Relaxed crystal structures

Sm2Mo3O12 (C2/c), relaxed in r2SCAN:
{"group": "C2/c", "cell": {"a": 7.562, "b": 11.47, "c": 11.587, "beta": 108.93}, "sites": [["Sm", "8f", 0.1665, 0.1233, 0.0911], ["Mo", "4e", 0, 0.8709, 0.25], ["Mo", "8f", 0.1498, 0.3874, 0.5631], ["O", "8f", 0.0434, 0.4622, 0.9102], ["O", "8f", 0.0536, 0.2835, 0.4507], ["O", "8f", 0.1257, 0.2078, 0.8872], ["O", "8f", 0.1425, 0.0439, 0.4565], ["O", "8f", 0.167, 0.0408, 0.7193], ["O", "8f", 0.2415, 0.3123, 0.7026]]}

Sm2PdO4 (I4/mmm), relaxed in r2SCAN:
{"group": "I4/mmm", "cell": {"a": 3.991, "c": 11.99}, "sites": [["Sm", "4e", 0, 0, 0.3473], ["Pd", "2a", 0, 0, 0], ["O", "4c", 0, 0.5, 0], ["O", "4d", 0, 0.5, 0.25]]}
